Relaxed structures: Fm-3m Ir2P(100) on R-3m Ba3V2O8(01-12)

6 cells of Ir2P(100) on 2 of Ba3V2O8(01-12), with [011] along [01-1-1]; the film is strained by +0.1% and −2.0% in the plane and +0.4% along its normal. The learned potential PET-MAD placed the film on the substrate, for up to three pairs of terminations. DFT then relaxed up to 6 Å on each side of the interface, with the rest of the substrate held and the rest of the film rigid, and the same atoms of each slab alone.

The interface (24 Ba, 60 Ir, 64 O, 30 P and 16 V atoms), relaxed in r2SCAN+rVV10:
194
Lattice="0 7.8337 0 -11.5015 0 0 0 0 46.08" pbc="T T F"
O -5.763 6.183 6.962
O -0.013 6.183 6.962
Ba -8.633 5.485 7.53
Ba -2.883 5.485 7.53
O -5.784 1.034 7.77
O -0.033 1.034 7.77
V -5.761 7.279 8.253
V -0.01 7.279 8.253
O -10.039 3.849 9.062
O -4.289 3.849 9.062
O -7.213 3.852 9.066
O -1.462 3.852 9.066
O -10.054 7.022 9.2
O -7.199 7.007 9.222
O -4.303 7.022 9.2
O -1.448 7.007 9.222
Ba -8.619 1.533 9.292
Ba -2.868 1.533 9.292
V -5.751 3.64 9.939
V 0 3.64 9.939
O -5.75 2.114 10.698
O 0.001 2.114 10.698
Ba -8.625 5.387 11.047
Ba -2.874 5.387 11.047
O -5.751 4.824 11.186
O 0 4.824 11.186
O -8.628 0.279 11.618
O -2.877 0.279 11.618
Ba -5.75 7.557 11.776
Ba 0.001 7.557 11.776
O -8.625 3.012 12.115
O -2.874 3.012 12.115
V -8.626 1.482 12.841
V -2.875 1.482 12.841
O -10.025 5.928 13.535
O -7.227 5.928 13.535
O -4.274 5.928 13.535
O -1.476 5.928 13.535
Ba -5.751 3.612 13.677
Ba 0 3.612 13.677
O -10.025 1.297 13.82
O -7.227 1.297 13.82
O -4.274 1.297 13.82
O -1.476 1.297 13.82
V -8.626 5.742 14.514
V -2.875 5.742 14.514
O -8.626 4.199 15.236
O -2.875 4.199 15.236
Ba -5.751 7.494 15.526
Ba 0 7.494 15.526
O -8.626 6.955 15.73
O -2.875 6.955 15.73
O -5.751 2.38 16.136
O 0 2.38 16.136
Ba -8.626 1.841 16.339
Ba -2.875 1.841 16.339
O -5.751 5.136 16.63
O 0 5.136 16.63
V -5.751 3.593 17.352
V 0 3.593 17.352
O -10.102 0.205 18.046
O -7.15 0.205 18.046
O -4.352 0.205 18.046
O -1.399 0.205 18.046
Ba -8.626 5.723 18.188
Ba -2.875 5.723 18.188
O -10.102 3.407 18.33
O -7.15 3.407 18.33
O -4.352 3.407 18.33
O -1.399 3.407 18.33
V -5.751 0.019 19.024
V 0 0.019 19.024
O -11.495 6.292 19.674
O -5.773 6.305 19.729
Ba -8.655 1.749 20.093
Ba -2.853 1.746 20.108
O -11.495 1.183 20.294
O -5.742 1.216 20.256
O -8.664 4.494 20.627
O -2.87 4.453 20.637
Ba -5.775 3.948 20.74
Ba -0.001 3.974 20.842
O -2.954 7.198 21.095
O -8.593 7.232 21.237
V -2.877 5.677 21.848
V -8.644 5.659 21.894
O -7.312 2.022 22.633
O -1.466 2.347 22.626
O -10.036 2.423 22.625
Ba -5.808 7.642 22.6
O -7.172 5.388 22.714
O -4.327 5.437 22.718
O -1.416 5.552 22.729
O -4.161 1.903 22.822
O -10.087 5.492 22.793
Ba -11.429 7.828 22.809
V -8.708 2.097 23.645
V -2.708 2.005 23.735
Ba -5.695 3.746 24.167
O -9.133 0.603 24.418
O -2.174 0.545 24.516
Ba -0.101 4.141 24.527
O -8.401 3.417 24.7
O -2.856 3.393 24.768
Ir -9.292 0.759 26.518
Ir -2.126 0.804 26.606
Ir -7.952 3.266 26.706
Ir -3.46 3.274 26.721
Ir -6.992 7.204 26.748
Ir -5.735 1.678 26.819
Ir -9.221 5.838 26.779
Ir -2.176 5.872 26.832
Ir -5.744 4.924 26.928
Ir -11.426 7.137 26.896
Ir -4.435 7.207 26.856
Ir -10.467 3.233 27.318
P -0.192 1.374 27.884
P -0.153 5.103 27.96
P -7.676 1.276 28.07
P -3.836 1.324 28.087
P -7.661 5.075 28.206
P -3.849 5.1 28.173
Ir -9.703 1.194 29.279
Ir -1.948 1.169 29.417
Ir -9.719 5.11 29.417
Ir -5.801 1.233 29.541
Ir -7.764 3.151 29.496
Ir -3.854 3.176 29.496
Ir -1.925 5.139 29.493
Ir -7.734 7.084 29.481
Ir -3.912 7.08 29.529
Ir -0.089 3.144 29.642
Ir -5.806 5.093 29.611
Ir -0.053 7.083 29.571
P -9.647 3.15 30.914
P -5.821 3.143 30.922
P -2 3.148 30.922
P -9.652 7.087 30.867
P -5.822 7.087 30.904
P -1.983 7.088 30.892
Ir -9.659 1.195 32.279
Ir -5.825 1.195 32.279
Ir -1.991 1.195 32.279
Ir -7.741 3.154 32.285
Ir -3.908 3.154 32.285
Ir -0.074 3.154 32.285
Ir -9.659 5.112 32.279
Ir -5.825 5.112 32.279
Ir -1.991 5.112 32.279
Ir -7.741 7.071 32.285
Ir -3.908 7.071 32.285
Ir -0.074 7.071 32.285
P -7.741 1.195 33.671
P -3.908 1.195 33.671
P -0.074 1.195 33.671
P -7.741 5.112 33.671
P -3.908 5.112 33.671
P -0.074 5.112 33.671
Ir -9.657 1.195 35.044
Ir -5.823 1.195 35.044
Ir -1.989 1.195 35.044
Ir -7.74 3.153 35.04
Ir -3.906 3.153 35.04
Ir -0.072 3.153 35.04
Ir -9.657 5.112 35.044
Ir -5.823 5.112 35.044
Ir -1.989 5.112 35.044
Ir -7.74 7.07 35.04
Ir -3.906 7.07 35.04
Ir -0.072 7.07 35.04
P -9.657 3.154 36.437
P -5.823 3.154 36.437
P -1.99 3.154 36.437
P -9.657 7.071 36.437
P -5.823 7.071 36.437
P -1.99 7.071 36.437
Ir -9.658 1.194 37.808
Ir -5.824 1.194 37.808
Ir -1.99 1.194 37.808
Ir -7.741 3.153 37.827
Ir -3.907 3.153 37.827
Ir -0.073 3.153 37.827
Ir -9.658 5.111 37.808
Ir -5.824 5.111 37.808
Ir -1.99 5.111 37.808
Ir -7.741 7.069 37.827
Ir -3.907 7.069 37.827
Ir -0.073 7.069 37.827
P -7.742 1.193 39.089
P -3.909 1.193 39.089
P -0.075 1.193 39.089
P -7.742 5.11 39.089
P -3.909 5.11 39.089
P -0.075 5.11 39.089

The strained slab of Fm-3m Ir2P(100) alone (60 Ir and 30 P atoms), relaxed in r2SCAN+rVV10:
90
Lattice="0 7.8337 0 -11.5015 0 0 0 0 25.6" pbc="T T F"
Ir -9.422 0.605 6.639
Ir -2.272 0.59 6.635
Ir -9.422 5.63 6.635
Ir -2.283 5.671 6.631
Ir -5.915 1.669 6.681
Ir -8.192 3.123 6.717
Ir -3.67 3.131 6.73
Ir -5.918 4.585 6.683
Ir -7.148 7.042 6.675
Ir -4.55 7.047 6.736
Ir -10.822 3.105 6.757
Ir -0.08 7.033 6.84
P -0.161 1.26 7.821
P -0.165 4.96 7.789
P -7.738 1.173 8.024
P -3.98 1.195 7.984
P -7.741 5.087 8.027
P -3.981 5.066 7.988
Ir -9.727 1.142 9.337
Ir -2.011 1.17 9.331
Ir -9.737 5.126 9.335
Ir -1.999 5.098 9.325
Ir -5.853 1.21 9.415
Ir -7.822 3.133 9.402
Ir -3.909 3.134 9.412
Ir -0.081 3.129 9.373
Ir -5.854 5.055 9.415
Ir -7.742 7.048 9.382
Ir -3.967 7.048 9.401
Ir -0.131 7.057 9.457
P -2.003 3.135 10.749
P -9.708 3.135 10.768
P -5.859 3.133 10.788
P -9.705 7.05 10.752
P -5.858 7.05 10.787
P -2.028 7.05 10.761
Ir -9.695 1.175 12.143
Ir -5.861 1.175 12.143
Ir -2.028 1.175 12.143
Ir -7.778 3.134 12.15
Ir -3.944 3.134 12.15
Ir -0.111 3.134 12.15
Ir -9.695 5.092 12.143
Ir -5.861 5.092 12.143
Ir -2.028 5.092 12.143
Ir -7.778 7.051 12.15
Ir -3.944 7.051 12.15
Ir -0.111 7.051 12.15
P -7.778 1.176 13.535
P -3.944 1.176 13.535
P -0.111 1.176 13.535
P -7.778 5.092 13.535
P -3.944 5.092 13.535
P -0.111 5.092 13.535
Ir -9.694 1.175 14.908
Ir -5.86 1.175 14.908
Ir -2.026 1.175 14.908
Ir -7.777 3.134 14.904
Ir -3.943 3.134 14.904
Ir -0.109 3.134 14.904
Ir -9.694 5.092 14.908
Ir -5.86 5.092 14.908
Ir -2.026 5.092 14.908
Ir -7.777 7.05 14.904
Ir -3.943 7.05 14.904
Ir -0.109 7.05 14.904
P -9.694 3.135 16.302
P -5.86 3.135 16.302
P -2.026 3.135 16.302
P -9.694 7.051 16.302
P -5.86 7.051 16.302
P -2.026 7.051 16.302
Ir -9.695 1.174 17.672
Ir -5.861 1.174 17.672
Ir -2.027 1.174 17.672
Ir -7.778 3.133 17.691
Ir -3.944 3.133 17.691
Ir -0.11 3.133 17.691
Ir -9.695 5.091 17.672
Ir -5.861 5.091 17.672
Ir -2.027 5.091 17.672
Ir -7.778 7.05 17.691
Ir -3.944 7.05 17.691
Ir -0.11 7.05 17.691
P -7.779 1.174 18.953
P -3.945 1.174 18.953
P -0.112 1.174 18.953
P -7.779 5.09 18.953
P -3.945 5.09 18.953
P -0.112 5.09 18.953

The interface (24 Ba, 60 Ir, 64 O, 30 P and 16 V atoms), relaxed in r2SCAN+rVV10:
194
Lattice="0 7.8337 0 -11.5015 0 0 0 0 46.08" pbc="T T F"
O -5.763 6.183 6.98
O -0.013 6.183 6.98
Ba -8.633 5.485 7.549
Ba -2.883 5.485 7.549
O -5.784 1.034 7.789
O -0.033 1.034 7.789
V -5.761 7.279 8.272
V -0.01 7.279 8.272
O -10.039 3.849 9.081
O -4.289 3.849 9.081
O -7.213 3.852 9.085
O -1.462 3.852 9.085
O -10.054 7.022 9.218
O -7.199 7.007 9.24
O -4.303 7.022 9.218
O -1.448 7.007 9.24
Ba -8.619 1.533 9.311
Ba -2.868 1.533 9.311
V -5.751 3.64 9.957
V 0 3.64 9.957
O -5.75 2.114 10.716
O 0.001 2.114 10.716
Ba -8.625 5.387 11.066
Ba -2.874 5.387 11.066
O -5.751 4.824 11.205
O 0 4.824 11.205
O -8.628 0.279 11.637
O -2.877 0.279 11.637
Ba -5.75 7.557 11.794
Ba 0.001 7.557 11.794
O -8.625 3.012 12.134
O -2.874 3.012 12.134
V -8.626 1.482 12.859
V -2.875 1.482 12.859
O -10.025 5.928 13.553
O -7.227 5.928 13.553
O -4.274 5.928 13.553
O -1.476 5.928 13.553
Ba -5.751 3.612 13.696
Ba 0 3.612 13.696
O -10.025 1.297 13.838
O -7.227 1.297 13.838
O -4.274 1.297 13.838
O -1.476 1.297 13.838
V -8.626 5.742 14.532
V -2.875 5.742 14.532
O -8.626 4.199 15.254
O -2.875 4.199 15.254
Ba -5.751 7.494 15.545
Ba 0 7.494 15.545
O -8.626 6.955 15.748
O -2.875 6.955 15.748
O -5.751 2.38 16.154
O 0 2.38 16.154
Ba -8.626 1.841 16.357
Ba -2.875 1.841 16.357
O -5.751 5.136 16.648
O 0 5.136 16.648
V -5.751 3.593 17.37
V 0 3.593 17.37
O -10.102 0.205 18.064
O -7.15 0.205 18.064
O -4.352 0.205 18.064
O -1.399 0.205 18.064
Ba -8.626 5.723 18.207
Ba -2.875 5.723 18.207
O -10.102 3.407 18.349
O -7.15 3.407 18.349
O -4.352 3.407 18.349
O -1.399 3.407 18.349
V -5.751 0.019 19.043
V 0 0.019 19.043
O 0 6.272 19.633
O -5.751 6.329 19.79
Ba -8.618 1.759 20.027
Ba -2.883 1.759 20.027
O -5.751 1.246 20.232
O 0 1.164 20.355
O -8.667 4.457 20.688
O -2.833 4.457 20.688
Ba -5.75 3.929 20.916
Ba 0.001 4.001 20.86
O -8.43 7.174 21.006
O -3.07 7.174 21.005
V -8.607 5.713 21.857
V -2.892 5.714 21.857
O -7.27 2.176 22.484
O -4.228 2.173 22.485
Ba -5.751 7.709 22.467
O -10.099 5.656 22.695
O -1.4 5.657 22.693
O -7.194 5.432 22.801
O -4.306 5.434 22.802
Ba -11.5 0.126 22.947
O -9.983 2.497 22.972
O -1.514 2.498 22.97
V -8.506 1.92 23.614
V -2.99 1.919 23.613
O -8.684 0.308 23.826
O -2.808 0.308 23.826
Ba 0.001 4.284 24.404
Ba -5.748 4.447 24.795
O -7.88 2.68 25.182
O -3.613 2.681 25.181
P -11.497 2.338 26.711
P -11.497 6.395 26.703
P -3.807 6.359 26.75
P -7.748 2.448 26.781
P -3.744 2.448 26.781
P -7.685 6.359 26.75
Ir -5.746 2.44 27.852
Ir -11.497 0.457 28.042
Ir -7.661 0.493 27.987
Ir -3.831 0.493 27.986
Ir -9.603 2.433 28.037
Ir -1.889 2.433 28.037
Ir -11.497 4.387 27.973
Ir -7.662 4.387 28.022
Ir -3.83 4.387 28.021
Ir -9.585 6.344 28.04
Ir -1.907 6.344 28.04
Ir -5.746 6.354 28.03
P -9.579 0.464 29.438
P -5.746 0.482 29.408
P -1.913 0.464 29.438
P -9.606 4.394 29.428
P -5.746 4.379 29.422
P -1.886 4.394 29.428
Ir -7.658 0.469 30.838
Ir -3.834 0.469 30.838
Ir -9.576 2.427 30.842
Ir -5.746 2.43 30.782
Ir -1.916 2.427 30.842
Ir -11.497 4.39 30.847
Ir -7.668 4.388 30.849
Ir -3.824 4.388 30.849
Ir -9.576 6.347 30.846
Ir -5.746 6.343 30.832
Ir -1.916 6.347 30.846
Ir -11.497 0.468 30.858
P -11.497 2.429 32.224
P -7.663 2.429 32.224
P -3.829 2.429 32.224
P -11.497 6.346 32.224
P -7.663 6.346 32.224
P -3.829 6.346 32.224
Ir -11.497 0.47 33.61
Ir -7.663 0.47 33.61
Ir -3.829 0.47 33.61
Ir -9.58 2.429 33.616
Ir -5.746 2.429 33.616
Ir -1.912 2.429 33.616
Ir -11.497 4.387 33.61
Ir -7.663 4.387 33.61
Ir -3.829 4.387 33.61
Ir -9.58 6.346 33.616
Ir -5.746 6.346 33.616
Ir -1.912 6.346 33.616
P -9.58 0.472 34.988
P -5.746 0.472 34.988
P -1.912 0.472 34.988
P -9.58 4.388 34.988
P -5.746 4.388 34.988
P -1.912 4.388 34.988
Ir -11.496 0.472 36.365
Ir -7.662 0.472 36.365
Ir -3.828 0.472 36.365
Ir -9.578 2.43 36.358
Ir -5.744 2.43 36.358
Ir -1.91 2.43 36.358
Ir -11.496 4.389 36.365
Ir -7.662 4.389 36.365
Ir -3.828 4.389 36.365
Ir -9.578 6.346 36.358
Ir -5.744 6.346 36.358
Ir -1.91 6.346 36.358
P -11.492 2.432 37.788
P -7.658 2.432 37.788
P -3.824 2.432 37.788
P -11.492 6.349 37.788
P -7.658 6.349 37.788
P -3.824 6.349 37.788
Ir -11.484 0.471 39.043
Ir -7.65 0.471 39.043
Ir -3.816 0.471 39.043
Ir -11.484 4.387 39.043
Ir -7.65 4.387 39.043
Ir -3.816 4.387 39.043
Ir -9.572 2.431 39.061
Ir -5.738 2.431 39.061
Ir -1.905 2.431 39.061
Ir -9.572 6.348 39.061
Ir -5.738 6.348 39.061
Ir -1.905 6.348 39.061

The strained slab of Fm-3m Ir2P(100) alone (60 Ir and 30 P atoms), relaxed in r2SCAN+rVV10:
90
Lattice="0 7.8337 0 -11.5015 0 0 0 0 25.6" pbc="T T F"
P -11.496 2.405 6.637
P -7.662 2.405 6.637
P -3.828 2.405 6.637
P -11.496 6.322 6.637
P -7.662 6.322 6.637
P -3.828 6.322 6.637
Ir -11.496 0.447 7.893
Ir -7.662 0.447 7.893
Ir -3.828 0.447 7.893
Ir -9.579 2.405 7.893
Ir -5.745 2.405 7.893
Ir -1.911 2.405 7.893
Ir -11.496 4.364 7.893
Ir -7.662 4.364 7.893
Ir -3.828 4.364 7.893
Ir -9.579 6.322 7.893
Ir -5.745 6.322 7.893
Ir -1.911 6.322 7.893
P -9.579 0.447 9.301
P -5.745 0.447 9.301
P -1.911 0.447 9.301
P -9.579 4.364 9.301
P -5.745 4.364 9.301
P -1.911 4.364 9.301
Ir -11.496 0.447 10.714
Ir -7.662 0.447 10.714
Ir -3.828 0.447 10.714
Ir -9.579 2.405 10.697
Ir -5.745 2.405 10.697
Ir -1.911 2.405 10.697
Ir -11.496 4.364 10.714
Ir -7.662 4.364 10.714
Ir -3.828 4.364 10.714
Ir -9.579 6.322 10.697
Ir -5.745 6.322 10.697
Ir -1.911 6.322 10.697
P -11.496 2.405 12.094
P -7.662 2.405 12.094
P -3.828 2.405 12.094
P -11.496 6.322 12.094
P -7.662 6.322 12.094
P -3.828 6.322 12.094
Ir -11.496 0.447 13.479
Ir -7.662 0.447 13.479
Ir -3.828 0.447 13.479
Ir -9.579 2.406 13.486
Ir -5.745 2.406 13.486
Ir -1.911 2.406 13.486
Ir -11.496 4.364 13.479
Ir -7.662 4.364 13.479
Ir -3.828 4.364 13.479
Ir -9.579 6.323 13.486
Ir -5.745 6.323 13.486
Ir -1.911 6.323 13.486
P -9.579 0.448 14.857
P -5.745 0.448 14.857
P -1.911 0.448 14.857
P -9.579 4.365 14.857
P -5.745 4.365 14.857
P -1.911 4.365 14.857
Ir -11.495 0.449 16.235
Ir -7.661 0.449 16.235
Ir -3.827 0.449 16.235
Ir -9.577 2.406 16.227
Ir -5.743 2.406 16.227
Ir -1.909 2.406 16.227
Ir -11.495 4.365 16.235
Ir -7.661 4.365 16.235
Ir -3.827 4.365 16.235
Ir -9.577 6.323 16.227
Ir -5.743 6.323 16.227
Ir -1.909 6.323 16.227
P -11.491 2.409 17.658
P -7.657 2.409 17.658
P -3.823 2.409 17.658
P -11.491 6.326 17.658
P -7.657 6.326 17.658
P -3.823 6.326 17.658
Ir -11.483 0.447 18.912
Ir -7.649 0.447 18.912
Ir -3.815 0.447 18.912
Ir -9.571 2.407 18.931
Ir -5.737 2.407 18.931
Ir -1.904 2.407 18.931
Ir -11.483 4.364 18.912
Ir -7.649 4.364 18.912
Ir -3.815 4.364 18.912
Ir -9.571 6.324 18.931
Ir -5.737 6.324 18.931
Ir -1.904 6.324 18.931
